Relaxed structures from a DFT study of CO on Se's site in free-standing monolayer 2H-WSe2

They can include metastable forms and reference structures, such as a clean host or a free molecule. Learned potentials proposed many of the starting structures, and made any amorphous part.

A slab (COSe71W36, charge +2), relaxed in HSE06:
109
Lattice="19.7233 0 0 -9.8616 17.0809 0 0 0 19" pbc="T T F"
Se 0.029 1.913 7.586
Se 16.41 1.898 7.623
Se 8.205 16.107 7.623
Se 3.269 1.91 7.747
Se 6.572 1.898 7.717
Se 9.861 1.901 7.706
Se 13.138 1.899 7.688
Se 1.646 4.721 7.747
Se 4.93 4.743 7.714
Se 8.216 4.745 7.717
Se -1.634 4.753 7.675
Se 11.499 4.751 7.704
Se 14.792 4.757 7.693
Se -3.291 7.59 7.71
Se 0.002 7.597 7.706
Se 3.286 7.588 7.718
Se 6.574 7.589 7.717
Se 9.866 7.593 7.711
Se 13.149 7.593 7.712
Se -4.93 10.438 7.713
Se -1.648 10.433 7.712
Se 1.639 10.438 7.709
Se 4.934 10.434 7.706
Se 8.221 10.428 7.704
Se 11.507 10.437 7.712
Se -6.577 13.281 7.71
Se -3.293 13.283 7.712
Se -0.003 13.283 7.705
Se 3.278 13.273 7.691
Se 6.57 13.274 7.688
Se 9.873 13.277 7.693
Se -8.205 16.135 7.675
Se -4.924 16.129 7.706
Se -1.646 16.127 7.708
Se 1.63 16.129 7.691
Se 4.919 16.124 7.679
W 16.466 0.016 9.302
W 19.686 0.036 9.27
W 14.807 2.844 9.335
W 18.094 2.795 9.27
W 4.923 14.226 9.346
W 8.225 14.246 9.335
W 3.277 17.077 9.346
W 9.861 0 9.367
W 1.583 2.811 9.425
W 8.221 2.842 9.377
W 4.935 2.854 9.386
W 11.511 2.851 9.364
W -3.27 5.677 9.358
W -0.011 5.698 9.372
W 3.297 5.692 9.386
W 6.571 5.691 9.381
W 9.862 5.698 9.376
W 13.148 5.687 9.367
W -4.931 8.54 9.378
W -1.644 8.529 9.373
W 1.641 8.543 9.376
W 4.929 8.544 9.377
W 8.223 8.537 9.376
W 11.508 8.541 9.377
W -6.574 11.385 9.378
W -3.288 11.386 9.376
W -0.005 11.388 9.372
W 3.288 11.385 9.367
W 6.581 11.388 9.364
W 9.856 11.389 9.367
W -4.94 14.237 9.373
W -1.644 14.228 9.372
W 1.648 14.236 9.362
W -8.224 14.256 9.358
W -6.575 17.067 9.372
W -3.286 17.076 9.375
C -0.12 1.826 10.45
Se 3.311 1.869 11.028
Se 6.585 1.892 11.041
Se 9.874 1.897 11.033
Se 13.168 1.892 11.01
Se 16.477 1.891 10.981
Se -1.621 4.661 11
Se 8.222 4.742 11.04
Se 11.509 4.742 11.035
Se 14.804 4.729 11.016
Se 1.632 4.779 11.028
Se -3.285 7.57 11.033
Se -0.005 7.591 11.042
Se 3.288 7.602 11.041
Se 6.575 7.595 11.041
Se 9.866 7.593 11.043
Se 13.151 7.582 11.038
Se -4.93 10.438 11.043
Se -1.645 10.432 11.037
Se 1.642 10.445 11.036
Se 4.937 10.448 11.034
Se 8.218 10.442 11.035
Se 11.5 10.444 11.038
Se -6.592 13.296 11.033
Se -3.292 13.286 11.037
Se 0.007 13.288 11.033
Se 3.291 13.289 11.026
Se 6.579 13.304 11.01
Se 9.854 13.301 11.016
Se -4.932 16.126 11.042
Se -1.638 16.126 11.036
Se 1.65 16.133 11.026
Se 4.959 16.147 10.984
Se -8.278 16.192 11
Se 8.233 16.169 10.981
Se 4.933 4.745 11.059
O 0.551 2.214 11.414

A slab (COSe71W36, charge -1, net moment 1 μB), relaxed in r2SCAN+rVV10:
109
Lattice="19.7951 0 0 -9.8975 17.143 0 0 0 19" pbc="T T F"
Se 0.005 1.907 7.392
Se 3.304 1.905 7.514
Se 16.489 1.9 7.511
Se -1.651 4.784 7.496
Se 1.653 4.765 7.514
Se 0.002 7.63 7.548
Se -8.229 16.178 7.496
Se -4.938 16.186 7.548
Se 4.943 16.187 7.549
Se 8.241 16.185 7.51
Se 6.6 1.904 7.563
Se 9.898 1.905 7.577
Se 13.196 1.903 7.561
Se 4.946 4.759 7.56
Se 8.247 4.76 7.577
Se 11.546 4.76 7.576
Se 14.846 4.763 7.553
Se -3.3 7.621 7.561
Se 3.3 7.62 7.563
Se 6.597 7.618 7.577
Se 9.897 7.618 7.58
Se 13.197 7.62 7.574
Se -4.948 10.476 7.574
Se -1.649 10.48 7.569
Se 1.652 10.48 7.571
Se 4.949 10.476 7.576
Se 8.247 10.475 7.575
Se 11.549 10.475 7.574
Se -6.596 13.331 7.561
Se -3.295 13.331 7.569
Se 0.002 13.334 7.574
Se 3.299 13.332 7.572
Se 6.597 13.332 7.561
Se 9.899 13.331 7.552
Se -1.645 16.19 7.571
Se 1.649 16.19 7.572
W 0.028 0.062 9.119
W 1.584 2.82 9.138
W -1.58 2.851 9.119
W 6.595 0 9.226
W 9.899 -0.001 9.238
W 13.205 0 9.226
W 16.509 0.006 9.185
W 4.929 2.847 9.211
W 8.242 2.853 9.238
W 11.554 2.853 9.236
W 14.866 2.854 9.204
W -3.281 5.697 9.206
W -0.011 5.7 9.182
W 3.281 5.701 9.211
W 6.59 5.709 9.235
W 9.897 5.712 9.242
W 13.204 5.711 9.232
W -4.944 8.568 9.235
W -1.646 8.568 9.224
W 1.649 8.567 9.226
W 4.943 8.567 9.238
W 8.246 8.572 9.242
W 11.549 8.572 9.241
W -6.598 11.434 9.235
W -3.297 11.429 9.236
W 0.001 11.428 9.236
W 3.3 11.43 9.238
W 6.599 11.436 9.236
W 9.899 11.436 9.231
W -8.253 14.309 9.206
W -4.95 14.29 9.224
W -1.649 14.286 9.237
W 1.652 14.287 9.238
W 4.954 14.292 9.226
W 8.256 14.303 9.204
W -6.615 17.14 9.183
C -0.071 1.861 10.378
Se 3.218 1.902 10.84
Se 16.584 1.919 10.831
Se -1.612 4.691 10.848
Se 1.607 4.693 10.84
Se -8.291 16.258 10.847
Se 8.305 16.258 10.831
Se 6.572 1.903 10.891
Se 9.899 1.904 10.901
Se 13.228 1.906 10.888
Se 4.921 4.745 10.882
Se 14.872 4.747 10.878
Se 8.24 4.757 10.902
Se 11.557 4.758 10.9
Se -3.285 7.594 10.885
Se -0.001 7.587 10.874
Se 3.285 7.596 10.89
Se 6.591 7.613 10.902
Se 9.898 7.619 10.906
Se 13.205 7.614 10.9
Se -4.948 10.476 10.899
Se -1.648 10.467 10.897
Se 1.649 10.468 10.898
Se 4.95 10.477 10.901
Se 8.25 10.485 10.9
Se 11.547 10.485 10.9
Se -3.306 13.338 10.897
Se 0.001 13.333 10.901
Se 3.309 13.34 10.899
Se -6.613 13.358 10.885
Se 6.616 13.359 10.887
Se 9.898 13.362 10.878
Se -4.977 16.205 10.874
Se -1.656 16.193 10.898
Se 1.66 16.195 10.899
Se 4.98 16.208 10.878
O 0.029 1.92 11.608

A slab (COSe71W36, charge -1, net moment 1 μB), relaxed in HSE06:
109
Lattice="19.7233 0 0 -9.8616 17.0809 0 0 0 19" pbc="T T F"
Se 0.006 1.901 7.396
Se 3.29 1.898 7.514
Se 16.428 1.892 7.509
Se 1.646 4.747 7.514
Se 14.791 4.746 7.549
Se -1.644 4.765 7.498
Se 0.002 7.603 7.545
Se 9.863 13.283 7.549
Se -8.2 16.121 7.498
Se -4.92 16.127 7.545
Se 4.924 16.128 7.545
Se 8.21 16.127 7.509
Se 6.575 1.897 7.56
Se 9.861 1.898 7.572
Se 13.148 1.897 7.557
Se 4.928 4.743 7.556
Se 8.217 4.743 7.573
Se 11.504 4.744 7.571
Se -3.288 7.593 7.559
Se 3.287 7.592 7.56
Se 6.573 7.591 7.573
Se 9.861 7.591 7.576
Se 13.149 7.593 7.57
Se -4.931 10.438 7.57
Se -1.643 10.442 7.566
Se 1.645 10.442 7.568
Se 4.931 10.438 7.572
Se 8.217 10.437 7.571
Se 11.506 10.437 7.57
Se -6.573 13.283 7.559
Se -3.284 13.283 7.566
Se 0.001 13.286 7.57
Se 3.286 13.284 7.568
Se 6.573 13.284 7.557
Se -1.64 16.131 7.568
Se 1.642 16.131 7.568
W 0.024 0.062 9.117
W -1.577 2.837 9.117
W 1.58 2.81 9.136
W 6.57 0 9.219
W 9.863 -0.001 9.231
W 13.156 0 9.219
W 16.446 0.006 9.18
W 4.912 2.839 9.205
W 8.212 2.844 9.23
W 11.511 2.844 9.228
W 14.811 2.845 9.198
W -3.272 5.677 9.2
W -0.01 5.683 9.179
W 3.271 5.681 9.205
W 6.566 5.689 9.228
W 9.861 5.691 9.234
W 13.155 5.691 9.224
W -4.927 8.537 9.228
W -1.64 8.537 9.217
W 1.642 8.536 9.219
W 4.925 8.536 9.23
W 8.216 8.541 9.234
W 11.507 8.541 9.233
W -6.575 11.392 9.228
W -3.286 11.388 9.229
W 0 11.387 9.229
W 3.288 11.388 9.231
W 6.575 11.394 9.229
W 9.862 11.394 9.224
W -4.932 14.238 9.217
W -1.644 14.234 9.229
W 1.646 14.235 9.23
W 4.935 14.24 9.219
W -8.225 14.256 9.2
W 8.226 14.251 9.198
W -6.589 17.077 9.179
C -0.075 1.855 10.381
Se 3.211 1.895 10.832
Se 16.519 1.911 10.823
Se -1.607 4.675 10.838
Se 1.603 4.68 10.832
Se -8.26 16.198 10.838
Se 8.272 16.197 10.823
Se 6.549 1.897 10.879
Se 9.863 1.898 10.89
Se 13.179 1.9 10.876
Se 4.904 4.729 10.873
Se 8.21 4.741 10.891
Se 11.514 4.741 10.889
Se 14.816 4.731 10.868
Se -3.274 7.567 10.874
Se -0.001 7.562 10.865
Se 3.274 7.569 10.88
Se 6.567 7.586 10.891
Se 9.862 7.591 10.894
Se 13.156 7.586 10.889
Se -4.931 10.438 10.888
Se -1.643 10.43 10.886
Se 1.643 10.431 10.887
Se 4.932 10.439 10.89
Se 8.22 10.447 10.889
Se 11.504 10.447 10.889
Se -6.589 13.309 10.874
Se -3.294 13.29 10.886
Se 0.001 13.285 10.89
Se 3.296 13.291 10.887
Se 6.591 13.31 10.876
Se 9.862 13.312 10.869
Se -4.957 16.145 10.865
Se -1.651 16.135 10.887
Se 1.654 16.136 10.887
Se 4.96 16.149 10.867
O 0.038 1.919 11.604

A slab (COSe71W36, charge -2), relaxed in r2SCAN+rVV10:
109
Lattice="19.7951 0 0 -9.8975 17.143 0 0 0 19" pbc="T T F"
Se 0.002 1.902 7.374
Se 3.318 1.898 7.502
Se 16.481 1.9 7.503
Se -1.653 4.778 7.502
Se 1.651 4.777 7.505
Se -8.234 16.18 7.504
Se 8.233 16.178 7.502
Se 6.603 1.9 7.569
Se 9.898 1.903 7.588
Se 13.194 1.9 7.568
Se 4.946 4.76 7.564
Se 8.248 4.759 7.587
Se 11.547 4.759 7.586
Se 14.849 4.76 7.563
Se -3.297 7.623 7.569
Se 0.001 7.629 7.556
Se 3.298 7.622 7.569
Se 6.597 7.62 7.587
Se 9.898 7.619 7.593
Se 13.199 7.62 7.587
Se -4.947 10.476 7.588
Se -1.649 10.48 7.582
Se 1.65 10.48 7.582
Se 4.948 10.476 7.589
Se 8.246 10.477 7.587
Se 11.549 10.478 7.587
Se -6.593 13.332 7.568
Se -3.294 13.33 7.582
Se 0.001 13.332 7.588
Se 3.295 13.33 7.582
Se 6.594 13.332 7.569
Se 9.898 13.337 7.563
Se -4.938 16.184 7.555
Se -1.644 16.187 7.582
Se 1.645 16.187 7.582
Se 4.939 16.184 7.555
W -0.002 0.074 9.115
W -1.582 2.82 9.114
W 1.587 2.814 9.116
W 3.287 0.009 9.182
W 13.2 -0.001 9.234
W 16.512 0.008 9.181
W 4.928 2.843 9.21
W 14.868 2.843 9.209
W 8.241 2.851 9.247
W 11.556 2.851 9.246
W -3.277 5.701 9.209
W -0.002 5.695 9.182
W 3.277 5.7 9.21
W 6.59 5.708 9.242
W 13.205 5.709 9.241
W -4.94 8.566 9.247
W -1.646 8.568 9.234
W 1.648 8.568 9.235
W 4.94 8.566 9.247
W -6.597 11.438 9.247
W -3.296 11.429 9.25
W 0.001 11.426 9.25
W 6.598 11.437 9.247
W 9.898 11.439 9.242
W -8.246 14.311 9.209
W -4.949 14.289 9.234
W -1.65 14.286 9.25
W 1.651 14.285 9.25
W 4.95 14.289 9.234
W 8.249 14.311 9.21
W -3.302 17.141 9.234
W 0 17.139 9.249
W 9.898 5.711 9.253
W 8.246 8.573 9.253
W 11.55 8.573 9.253
W 3.297 11.43 9.25
C 0.003 1.9 10.381
Se 3.202 1.911 10.84
Se 16.596 1.913 10.837
Se -1.608 4.672 10.84
Se 1.606 4.669 10.838
Se -8.304 16.274 10.837
Se 8.304 16.272 10.839
Se 6.566 1.902 10.897
Se 9.899 1.904 10.91
Se 13.231 1.903 10.897
Se 4.916 4.741 10.881
Se 14.88 4.742 10.88
Se 8.238 4.756 10.91
Se 11.558 4.756 10.91
Se -3.281 7.589 10.897
Se 0.001 7.576 10.878
Se 3.281 7.589 10.897
Se 6.589 7.611 10.911
Se 9.898 7.619 10.915
Se 13.207 7.612 10.91
Se -4.948 10.475 10.91
Se -1.647 10.465 10.911
Se 1.649 10.465 10.911
Se 4.949 10.476 10.911
Se 8.25 10.488 10.911
Se 11.547 10.488 10.91
Se -3.307 13.339 10.91
Se 0.001 13.333 10.914
Se 3.308 13.34 10.911
Se -6.613 13.363 10.897
Se 6.615 13.363 10.896
Se 9.899 13.373 10.881
Se -4.984 16.211 10.878
Se -1.659 16.194 10.91
Se 1.66 16.194 10.91
Se 4.985 16.211 10.877
O -0.004 1.901 11.626

A slab (COSe71W36, charge -2), relaxed in r2SCAN+rVV10:
109
Lattice="19.7951 0 0 -9.8975 17.143 0 0 0 19" pbc="T T F"
Se 0.044 1.88 7.56
Se 3.368 1.875 7.649
Se -8.187 16.145 7.648
Se 6.627 1.892 7.712
Se 9.906 1.9 7.742
Se 13.187 1.898 7.726
Se 1.622 4.772 7.7
Se 4.939 4.76 7.728
Se 8.237 4.762 7.739
Se 11.525 4.764 7.749
Se 14.801 4.788 7.746
Se -3.298 7.63 7.727
Se 9.884 7.627 7.747
Se 13.184 7.637 7.749
Se -4.94 10.471 7.742
Se 8.237 10.486 7.75
Se 11.542 10.485 7.739
Se -6.573 13.314 7.711
Se -3.269 13.313 7.731
Se 0.022 13.32 7.749
Se 9.894 13.342 7.726
Se -4.895 16.16 7.692
Se -1.617 16.174 7.731
Se 8.225 16.209 7.698
Se -0.017 7.582 7.762
Se 3.285 7.607 7.757
Se 6.584 7.623 7.75
Se -1.636 10.458 7.758
Se 1.654 10.461 7.76
Se 4.946 10.477 7.76
Se 3.314 13.337 7.759
Se 6.602 13.351 7.756
Se 1.672 16.188 7.758
Se 4.972 16.224 7.761
Se 16.552 2.004 7.861
Se -1.707 4.664 7.862
W 0.073 0.011 9.28
W 1.676 2.789 9.282
W -6.558 17.119 9.326
W 13.208 0.017 9.423
W 16.518 0.025 9.425
W 4.964 2.831 9.362
W 8.245 2.849 9.396
W 11.549 2.845 9.41
W 14.735 2.913 9.425
W -0.011 5.682 9.426
W 3.271 5.676 9.394
W 6.584 5.708 9.401
W 9.876 5.719 9.408
W 13.167 5.731 9.411
W 16.392 5.783 9.426
W -4.937 8.576 9.41
W -1.659 8.552 9.424
W 1.636 8.552 9.422
W 4.937 8.566 9.419
W 8.237 8.578 9.412
W 11.532 8.588 9.408
W -6.593 11.435 9.396
W -3.29 11.423 9.407
W 0.009 11.421 9.419
W 3.302 11.427 9.423
W 6.597 11.442 9.419
W 9.896 11.444 9.4
W -8.217 14.285 9.361
W -4.926 14.273 9.378
W -1.632 14.275 9.403
W 1.66 14.281 9.419
W 4.959 14.307 9.42
W 8.267 14.329 9.392
W -3.277 17.13 9.378
W 0.009 17.138 9.407
W -1.391 2.707 9.535
C 0.226 1.774 10.398
Se 3.281 1.871 10.996
Se 6.592 1.888 11.048
Se 1.619 4.637 11.037
Se 4.93 4.726 11.046
Se -6.587 13.347 11.048
Se 9.919 13.368 11.044
Se -8.228 16.223 10.995
Se -4.94 16.185 11.027
Se 8.341 16.28 11.035
Se 9.89 1.903 11.067
Se 13.17 1.903 11.113
Se 16.469 1.973 11.054
Se -1.722 4.749 11.055
Se 8.229 4.753 11.065
Se 11.519 4.766 11.072
Se 14.789 4.795 11.092
Se -3.312 7.643 11.114
Se -0.009 7.581 11.088
Se 3.283 7.576 11.072
Se 6.588 7.609 11.073
Se 9.887 7.625 11.072
Se 13.179 7.641 11.072
Se -4.951 10.484 11.067
Se -1.646 10.468 11.077
Se 1.651 10.461 11.084
Se 4.951 10.475 11.083
Se 8.251 10.491 11.073
Se 11.545 10.497 11.065
Se -3.291 13.332 11.062
Se 0.008 13.329 11.079
Se 3.314 13.34 11.084
Se 6.628 13.369 11.07
Se -1.644 16.184 11.062
Se 1.658 16.192 11.076
Se 4.978 16.218 11.087
O -0.455 2.164 11.44

A slab (COSe71W36, charge -2), relaxed in HSE06:
109
Lattice="19.7233 0 0 -9.8616 17.0809 0 0 0 19" pbc="T T F"
Se 0.001 1.898 7.376
Se 3.304 1.889 7.501
Se 16.421 1.89 7.502
Se -1.645 4.763 7.501
Se 1.644 4.763 7.502
Se -8.203 16.122 7.501
Se 8.202 16.121 7.501
Se 6.577 1.894 7.567
Se 9.862 1.896 7.585
Se 13.147 1.895 7.567
Se 4.929 4.743 7.56
Se 8.218 4.742 7.583
Se 11.505 4.742 7.584
Se 14.795 4.743 7.56
Se -3.286 7.595 7.567
Se 0 7.603 7.553
Se 3.286 7.595 7.566
Se 6.573 7.592 7.583
Se 9.862 7.591 7.589
Se 13.151 7.592 7.584
Se -4.929 10.439 7.585
Se -1.643 10.443 7.579
Se 1.644 10.443 7.579
Se 4.93 10.439 7.585
Se 8.216 10.439 7.583
Se 11.507 10.439 7.583
Se -6.57 13.284 7.566
Se -3.283 13.283 7.579
Se 0 13.285 7.584
Se 3.283 13.283 7.579
Se 6.571 13.284 7.567
Se 9.862 13.287 7.56
Se -4.92 16.126 7.552
Se -1.639 16.129 7.579
Se 1.64 16.129 7.579
Se 4.921 16.126 7.553
W -0.001 0.072 9.109
W -1.579 2.811 9.11
W 1.582 2.809 9.109
W 3.276 0.007 9.176
W 13.153 -0.001 9.228
W 16.449 0.007 9.177
W 4.909 2.836 9.204
W 8.211 2.842 9.24
W 11.513 2.842 9.24
W 14.815 2.836 9.204
W -3.267 5.679 9.204
W -0.001 5.679 9.177
W 3.267 5.679 9.204
W 6.566 5.688 9.235
W 9.862 5.69 9.246
W 13.157 5.689 9.235
W -4.923 8.536 9.24
W -1.64 8.538 9.228
W 1.641 8.537 9.227
W 4.923 8.536 9.24
W 8.215 8.542 9.246
W 11.508 8.542 9.246
W -6.574 11.396 9.24
W -3.285 11.388 9.243
W 0 11.386 9.242
W 3.285 11.388 9.243
W 6.575 11.396 9.24
W 9.862 11.397 9.235
W -4.931 14.238 9.227
W -1.644 14.234 9.243
W 1.645 14.234 9.243
W 4.932 14.238 9.228
W -8.22 14.258 9.203
W 8.22 14.259 9.204
W -3.291 17.079 9.227
W 0 17.078 9.243
C 0.001 1.897 10.386
Se 3.189 1.905 10.829
Se 16.535 1.906 10.829
Se -1.601 4.656 10.829
Se 1.601 4.655 10.828
Se -8.274 16.213 10.828
Se 8.274 16.213 10.829
Se 6.54 1.897 10.885
Se 9.862 1.898 10.9
Se 13.184 1.897 10.886
Se 4.898 4.725 10.872
Se 8.207 4.74 10.9
Se 11.516 4.74 10.9
Se 14.825 4.726 10.872
Se -3.27 7.562 10.886
Se 0 7.551 10.869
Se 3.27 7.562 10.885
Se 6.565 7.584 10.9
Se 9.862 7.591 10.905
Se 13.159 7.584 10.9
Se -4.931 10.438 10.9
Se -1.642 10.428 10.899
Se 1.642 10.427 10.899
Se 4.931 10.438 10.9
Se 8.22 10.45 10.9
Se 11.504 10.45 10.9
Se -6.591 13.315 10.885
Se -3.296 13.292 10.899
Se 0 13.285 10.903
Se 3.296 13.291 10.899
Se 6.592 13.315 10.885
Se 9.862 13.323 10.872
Se -1.653 16.136 10.899
Se 1.654 16.136 10.899
Se -4.966 16.152 10.869
Se 4.966 16.152 10.87
O 0 1.897 11.624

A slab (COSe71W36, charge -1, net moment 1 μB), relaxed in HSE06:
109
Lattice="19.7233 0 0 -9.8616 17.0809 0 0 0 19" pbc="T T F"
Se 0.009 1.903 7.396
Se 3.294 1.899 7.514
Se 16.431 1.894 7.509
Se 1.648 4.749 7.514
Se 14.795 4.748 7.549
Se -1.641 4.767 7.498
Se 0.005 7.605 7.545
Se 9.866 13.285 7.549
Se -8.197 16.123 7.497
Se -4.917 16.129 7.545
Se 4.928 16.13 7.545
Se 8.212 16.129 7.508
Se 6.578 1.899 7.559
Se 9.865 1.9 7.572
Se 13.151 1.898 7.557
Se 4.931 4.744 7.555
Se 8.22 4.745 7.572
Se 11.507 4.745 7.571
Se -3.285 7.595 7.558
Se 3.29 7.594 7.559
Se 6.576 7.592 7.572
Se 9.864 7.592 7.575
Se 13.152 7.594 7.569
Se -4.927 10.44 7.57
Se -1.64 10.444 7.565
Se 1.648 10.444 7.567
Se 4.934 10.439 7.572
Se 8.22 10.439 7.571
Se 11.51 10.439 7.569
Se -6.57 13.285 7.558
Se -3.28 13.285 7.565
Se 0.005 13.287 7.57
Se 3.289 13.286 7.567
Se 6.576 13.286 7.557
Se -1.636 16.133 7.567
Se 1.646 16.133 7.567
W 0.028 0.064 9.117
W -1.574 2.839 9.117
W 1.583 2.812 9.136
W 6.574 0.002 9.219
W 9.866 0.001 9.23
W 13.159 0.002 9.218
W 16.449 0.007 9.179
W 4.915 2.841 9.204
W 8.215 2.845 9.23
W 11.515 2.846 9.228
W 14.814 2.847 9.198
W -3.268 5.679 9.2
W -0.007 5.685 9.178
W 3.274 5.683 9.204
W 6.569 5.69 9.227
W 9.864 5.693 9.234
W 13.159 5.693 9.224
W -4.923 8.539 9.227
W -1.637 8.539 9.217
W 1.645 8.538 9.219
W 4.929 8.538 9.229
W 8.219 8.542 9.234
W 11.51 8.543 9.233
W -6.572 11.394 9.227
W -3.283 11.389 9.228
W 0.003 11.388 9.229
W 3.291 11.39 9.23
W 6.578 11.395 9.228
W 9.866 11.396 9.224
W -4.928 14.24 9.217
W -1.641 14.236 9.229
W 1.649 14.237 9.23
W 4.938 14.242 9.218
W -8.221 14.257 9.2
W 8.229 14.252 9.198
W -6.586 17.079 9.178
C -0.072 1.855 10.381
Se 3.214 1.896 10.831
Se 16.522 1.913 10.823
Se -1.604 4.677 10.838
Se 1.606 4.682 10.832
Se -8.257 16.199 10.838
Se 8.275 16.198 10.823
Se 6.552 1.899 10.879
Se 9.866 1.9 10.889
Se 13.182 1.901 10.876
Se 4.908 4.731 10.872
Se 8.213 4.743 10.89
Se 11.517 4.743 10.889
Se 14.819 4.733 10.868
Se -3.271 7.569 10.874
Se 0.002 7.564 10.865
Se 3.277 7.571 10.879
Se 6.57 7.588 10.89
Se 9.865 7.593 10.894
Se 13.159 7.588 10.889
Se -4.927 10.44 10.888
Se -1.64 10.431 10.886
Se 1.646 10.432 10.887
Se 4.935 10.441 10.889
Se 8.223 10.449 10.889
Se 11.508 10.448 10.889
Se -6.586 13.31 10.874
Se -3.291 13.291 10.886
Se 0.004 13.287 10.89
Se 3.299 13.293 10.887
Se 6.594 13.311 10.876
Se 9.865 13.314 10.868
Se -4.954 16.147 10.865
Se -1.647 16.137 10.887
Se 1.657 16.138 10.887
Se 4.963 16.15 10.867
O 0.042 1.922 11.604

A slab (COSe71W36, charge +1, net moment 1 μB), relaxed in rev-vdW-DF2:
109
Lattice="19.8263 0 0 -9.9132 17.1701 0 0 0 19" pbc="T T F"
Se 0.02 1.919 7.563
Se 16.499 1.905 7.615
Se 8.246 16.198 7.615
Se 3.282 1.927 7.733
Se 6.607 1.907 7.703
Se 9.91 1.91 7.692
Se 13.208 1.91 7.673
Se 1.657 4.741 7.733
Se -1.645 4.785 7.653
Se 4.953 4.767 7.702
Se 8.259 4.771 7.702
Se 11.562 4.774 7.69
Se 14.869 4.779 7.678
Se -3.307 7.631 7.694
Se 0.001 7.634 7.693
Se 3.303 7.63 7.703
Se 6.61 7.629 7.702
Se 9.916 7.633 7.696
Se 13.218 7.634 7.696
Se -4.958 10.492 7.698
Se -1.657 10.49 7.696
Se 1.649 10.491 7.695
Se 4.957 10.489 7.692
Se 8.263 10.488 7.69
Se 11.569 10.492 7.696
Se 3.297 13.346 7.68
Se 6.606 13.345 7.673
Se 9.921 13.349 7.678
Se -6.611 13.352 7.694
Se -3.309 13.352 7.696
Se -0.005 13.352 7.691
Se -8.244 16.215 7.653
Se -4.954 16.215 7.693
Se -1.655 16.214 7.695
Se 1.641 16.214 7.68
Se 4.942 16.208 7.66
W 16.536 0.008 9.309
W 19.803 0.032 9.274
W 18.191 2.826 9.274
W 14.881 2.858 9.34
W 8.264 14.32 9.34
W 9.913 0.001 9.372
W 13.215 -0.001 9.352
W 1.583 2.822 9.429
W 4.966 2.867 9.391
W 8.264 2.861 9.381
W 11.569 2.863 9.368
W -3.288 5.706 9.361
W -0.013 5.72 9.372
W 3.314 5.728 9.391
W 6.605 5.721 9.386
W 9.915 5.726 9.379
W 13.22 5.721 9.37
W -4.956 8.583 9.38
W -1.655 8.579 9.376
W 1.648 8.586 9.38
W 4.958 8.588 9.381
W 8.265 8.585 9.379
W 11.567 8.586 9.38
W -6.61 11.448 9.38
W -3.307 11.445 9.38
W -0.004 11.447 9.376
W 3.305 11.446 9.372
W 6.612 11.449 9.368
W 9.912 11.45 9.37
W -8.268 14.331 9.361
W -4.963 14.31 9.376
W -1.654 14.305 9.376
W 1.653 14.309 9.367
W 4.955 14.306 9.352
W -6.618 17.161 9.372
W -3.306 17.166 9.38
C -0.141 1.827 10.441
Se 3.323 1.886 11.048
Se 13.237 1.904 11.035
Se 16.567 1.901 11
Se -1.632 4.692 11.025
Se 1.642 4.797 11.048
Se 14.881 4.753 11.038
Se 3.31 13.361 11.047
Se 6.616 13.373 11.035
Se 9.905 13.372 11.038
Se 1.661 16.218 11.047
Se 4.98 16.23 11.015
Se -8.319 16.273 11.025
Se 8.277 16.258 11
Se 6.621 1.901 11.066
Se 9.924 1.907 11.056
Se 4.958 4.77 11.08
Se 8.266 4.769 11.063
Se 11.572 4.766 11.056
Se -3.301 7.609 11.054
Se -0.008 7.626 11.06
Se 3.305 7.645 11.066
Se 6.611 7.636 11.063
Se 9.917 7.633 11.064
Se 13.22 7.625 11.06
Se -4.958 10.492 11.063
Se -1.654 10.488 11.059
Se 1.651 10.498 11.059
Se 4.961 10.502 11.056
Se 8.262 10.5 11.056
Se 11.561 10.498 11.06
Se -6.626 13.368 11.054
Se -3.309 13.355 11.059
Se 0.004 13.357 11.056
Se -4.965 16.212 11.06
Se -1.648 16.213 11.059
O 0.523 2.211 11.437
